Relaxed surfaces of MnCoB (Pmma)

Miller indices refer to the conventional cell with roughly a = 10.0 Å, b = 2.9 Å, c = 5.8 Å. A slab's termination, or an adsorbate's site, needn't be the most stable one. Unless it was free, the lattice is the bulk crystal's, which may come from another functional.

A (311) slab (30 B, 30 Co and 30 Mn atoms, net moment 126.1 μB), relaxed in r2SCAN:
90
Lattice="6.4455 0 0 -2.5205 12.6564 0 0 0 23.6984" pbc="T T F"
B 2.253 5.202 7.237
Co 3.534 6.766 7.222
B 4.843 0.776 7.443
Mn -0.074 2.323 7.499
B 0.947 9.322 7.521
Mn -1.138 8.645 7.588
Mn 2.012 11.28 7.601
Co 2.304 3.222 7.664
Co 0.354 4.837 7.682
Mn 1.168 7.159 7.918
Co -0.394 10.942 7.93
Co -2.284 12.499 7.87
Mn 2.762 0.73 8.035
B 4.237 2.316 8.044
Mn 4.32 4.609 8.015
B -0.925 6.493 8.078
Co 2.8 8.951 8.32
B 4.093 10.505 8.274
B 0.99 3.607 9.159
Co 2.261 5.206 9.254
B -0.382 7.666 9.43
B 0.926 11.836 9.409
Mn 5.053 0.741 9.581
Co 1.002 1.588 9.649
Mn 3.96 7.02 9.607
Co 5.482 3.216 9.654
Mn 0.764 9.634 9.656
Co -1.663 9.363 9.899
Co 2.853 10.952 9.919
Mn 3.063 2.953 9.981
Mn -0.151 5.558 9.974
Mn -1.18 11.809 10.072
B 2.91 0.718 10.233
B 4.193 4.897 10.206
Co 1.528 7.37 10.412
B 2.832 8.958 10.406
B -0.307 2.02 11.222
Co 0.982 3.609 11.226
B -0.384 10.253 11.434
B 4.76 6.083 11.478
Mn 1.188 11.816 11.598
Co 6.115 0.012 11.727
Co 4.178 1.612 11.741
Mn 2.643 5.434 11.688
Mn -0.537 8.006 11.65
Mn 1.749 1.376 12.048
Mn 5.015 3.948 12.011
Co 3.479 7.769 11.958
Co 1.543 9.369 11.971
Mn 3.949 10.221 12.101
B 2.898 3.298 12.22
B -0.925 11.785 12.264
Co 0.23 5.772 12.472
B 1.519 7.361 12.476
B 4.826 0.423 13.293
Co -0.316 2.011 13.287
B 3.465 4.484 13.492
B -1.698 8.663 13.466
Mn -0.128 10.229 13.627
Mn 1.364 3.823 13.725
Mn 4.594 6.429 13.718
Co 2.875 0.018 13.799
Co 2.284 11.086 13.78
Co 2.176 6.166 14.045
Co 0.21 7.793 14.049
Mn -2.072 12.403 14.042
Mn 3.697 2.361 14.092
Mn 2.605 8.64 14.118
B 1.595 1.715 14.269
B 4.211 10.202 14.29
Co 5.397 4.175 14.444
B 0.222 5.775 14.539
Co 4.857 0.43 15.379
B 1.044 11.532 15.425
B 2.137 2.888 15.62
Mn 3.338 4.772 15.683
B 3.421 7.065 15.655
Mn -1.55 8.651 15.664
Mn 0.044 2.222 15.781
Co 0.976 9.538 15.828
Co -0.915 11.096 15.768
Co 0.858 4.545 16.017
Co -1.092 6.159 16.034
Mn 2.35 0.736 16.11
Mn 3.125 10.757 16.097
B 0.265 0.059 16.177
Mn 1.287 7.059 16.199
B 2.814 8.605 16.255
Co 4.124 2.615 16.476
B 5.405 4.179 16.462

A (201) slab (18 B, 18 Co and 18 Mn atoms, net moment 77.3 μB), relaxed in r2SCAN:
54
Lattice="2.9039 0 0 0 15.2362 0 0 0 24.4447" pbc="T T F"
Co 1.452 1.122 7.129
Mn 0 14.183 7.176
Co 1.452 6.691 7.299
Mn 0 11.306 7.265
Co 1.452 9.259 7.719
B 1.452 4.706 7.786
Mn 0 3.134 7.969
B 1.452 12.754 8.023
B 0 7.843 8.14
B 0 0.83 8.566
B 1.452 11.146 8.899
Mn 0 5.662 8.986
Co 1.452 14.655 9.097
B 1.452 4.022 9.408
Co 1.452 1.888 9.59
Co 1.452 7.64 9.655
Mn 0 9.646 9.721
Mn 0 12.658 9.673
Mn 0 0.398 10.972
Mn 0 3.359 10.958
Co 1.452 5.411 11.026
Co 1.452 11.154 11.053
B 1.452 9.024 11.362
Co 1.452 13.65 11.504
Mn 0 7.394 11.7
B 1.452 1.874 11.789
B 0 12.267 11.996
B 0 5.119 12.449
B 1.452 0.276 12.656
Mn 0 9.992 12.744
Co 1.452 3.736 12.94
B 1.452 8.361 13.083
Co 1.452 6.232 13.391
Co 1.452 11.975 13.419
Mn 0 1.752 13.473
Mn 0 14.027 13.486
Mn 0 7.74 14.724
Mn 0 4.728 14.772
Co 1.452 9.746 14.79
Co 1.452 0.262 14.855
B 1.452 13.363 15.037
Co 1.452 2.731 15.348
B 1.452 6.24 15.546
Mn 0 11.724 15.458
B 0 1.32 15.879
B 0 9.542 16.305
B 1.452 4.632 16.422
Mn 0 14.252 16.475
Co 1.452 8.127 16.726
B 1.452 12.68 16.659
Co 1.452 10.695 17.146
Mn 0 6.08 17.18
Co 1.452 1.028 17.316
Mn 0 3.203 17.269

A (001) slab (12 B, 12 Co and 12 Mn atoms, net moment 51.6 μB), relaxed in r2SCAN with the first 14 atoms held:
36
Lattice="2.9039 0 0 0 9.9847 0 0 0 24.6454" pbc="T T F"
Co 1.452 6.217 10.924
Co 1.452 8.76 10.924
B 0 2.496 11.035
B 0 7.488 11.64
Co 1.452 1.225 11.751
Co 1.452 3.768 11.751
Mn 0 5.461 12.894
Mn 0 9.516 12.894
Co 1.452 7.488 13.099
Mn 0 2.496 13.339
B 1.452 0.864 13.901
B 1.452 4.128 13.901
B 1.452 5.856 14.528
B 1.452 9.121 14.528
Mn 0 5.431 7.182
Mn 0 9.546 7.182
Co 1.452 7.488 7.31
Mn 0 2.496 7.586
B 1.452 0.859 8.178
B 1.452 4.133 8.178
B 1.452 5.86 8.78
B 1.452 9.117 8.78
Mn 0 7.488 9.282
Co 1.452 2.496 9.561
Mn 0 0.455 9.803
Mn 0 4.537 9.803
Mn 0 7.488 15.076
Co 1.452 2.496 15.349
Mn 0 0.469 15.508
Mn 0 4.523 15.508
Co 1.452 6.196 16.768
Co 1.452 8.781 16.768
B 0 2.496 16.877
B 0 7.488 17.187
Co 1.452 1.177 17.46
Co 1.452 3.816 17.46

A (100) slab (12 B, 12 Co and 12 Mn atoms, net moment 48.6 μB), relaxed in r2SCAN:
36
Lattice="2.9039 0 0 0 5.7543 0 0 0 33.3117" pbc="T T F"
Mn 0 4.586 7.17
B 1.452 0.367 7.715
Co 1.452 2.427 7.856
B 0 3.134 9.103
Mn 0 0.889 9.205
Co 1.452 4.615 9.18
Co 1.452 2.471 10.437
B 1.452 0.307 10.807
Mn 0 4.434 11.193
Mn 0 1.32 12.129
B 1.452 5.438 12.533
Co 1.452 3.289 12.886
Co 1.452 1.115 14.157
B 0 2.573 14.159
Mn 0 4.876 14.162
Co 1.452 3.29 15.431
B 1.452 5.44 15.791
Mn 0 1.319 16.187
Mn 0 4.435 17.125
B 1.452 0.314 17.521
Co 1.452 2.465 17.88
Mn 0 0.878 19.149
B 0 3.182 19.153
Co 1.452 4.639 19.154
Co 1.452 2.465 20.425
B 1.452 0.316 20.779
Mn 0 4.434 21.183
Mn 0 1.321 22.119
B 1.452 5.447 22.505
Co 1.452 3.283 22.874
Co 1.452 1.139 24.132
Mn 0 4.865 24.107
B 0 2.62 24.209
Co 1.452 3.327 25.456
B 1.452 5.388 25.597
Mn 0 1.169 26.142

A (211) slab (30 B, 30 Co and 30 Mn atoms, net moment 127.2 μB), relaxed in r2SCAN with the first 33 atoms held:
90
Lattice="6.4455 0 0 2.6167 11.2507 0 0 0 25.6809" pbc="T T F"
Mn 6.316 3.378 10.811
Co 2.284 4.237 10.797
B 4.763 1.807 10.945
Mn 4.355 5.633 10.868
B 4.203 3.47 11.491
Co 6.682 1.04 11.639
Mn 2.65 1.899 11.624
Mn 7.228 10.894 11.568
B 6.072 8.965 11.742
Co 4.796 10.711 11.922
Co 2.284 6.494 11.969
Mn 3.959 8.356 12.057
B 7.436 4.916 12.248
B 2.838 10.416 12.489
Mn 6.316 6.976 12.68
Co 5.479 4.622 12.814
Co 7.991 8.839 12.767
B 4.203 6.367 12.995
Mn 5.007 2.183 13.112
Co 0.975 3.042 13.098
B 3.455 0.612 13.246
Mn 3.047 4.438 13.168
B 2.894 2.275 13.791
Mn 1.342 0.704 13.925
Mn 5.919 9.7 13.869
Co 7.991 11.096 13.939
B 4.763 7.77 14.042
Co 3.487 9.516 14.223
Co 7.421 5.299 14.27
Mn 2.65 7.162 14.357
B 6.128 3.722 14.548
B 7.976 9.221 14.79
Mn 5.007 5.781 14.981
B 6.068 0.027 7.366
Co 4.921 1.8 7.402
Co 4.844 8.872 7.438
Mn 6.603 10.774 7.463
B 3.553 7.347 7.727
B 2.971 1.531 7.92
Co 1.495 0.054 8.076
Mn 2.495 9.338 8.089
Co 1.66 7.053 8.248
B 6.834 8.758 8.347
Mn 1.237 4.556 8.517
Co 3.603 5.469 8.524
Mn 5.622 6.891 8.617
B 6.076 3.035 8.684
B 5.508 4.65 9.07
Co 1.55 2.214 9.23
Mn 5.93 0.913 9.311
Mn 3.974 3.088 9.312
B 7.392 10.162 9.442
Co 3.481 0.642 9.645
Co 3.57 7.7 9.723
Mn 5.278 9.549 9.739
B 2.285 6.119 9.93
B 1.52 0.363 10.187
Mn 7.604 8.177 10.368
Co 6.774 5.816 10.486
Co 2.85 10.043 10.461
B 5.503 7.565 10.717
Co 4.179 3.425 15.134
Co 6.683 7.649 15.082
B 2.887 5.174 15.285
Mn 3.7 0.992 15.406
Co 6.113 1.861 15.404
Mn 1.744 3.21 15.431
B 4.754 10.673 15.535
B 1.596 1.087 16.073
Mn 4.605 8.507 16.181
Mn 2.606 10.769 16.178
B 3.443 6.55 16.342
Co 6.659 9.911 16.254
Co 2.18 8.321 16.527
Co 6.163 4.125 16.612
Mn 7.782 5.946 16.698
B 4.879 2.616 16.942
B 6.7 7.973 17.131
Mn 3.662 4.559 17.269
Co 5.375 6.446 17.297
Co 2.925 2.235 17.363
B 1.597 3.919 17.481
Co 4.8 0.731 17.702
Mn 4.918 11.06 17.693
Mn 0.505 1.973 17.754
B 3.408 9.518 17.985
B 2.814 11.134 18.292
Mn 3.293 7.275 18.413
Mn 7.722 9.626 18.445
Co 5.359 8.729 18.476
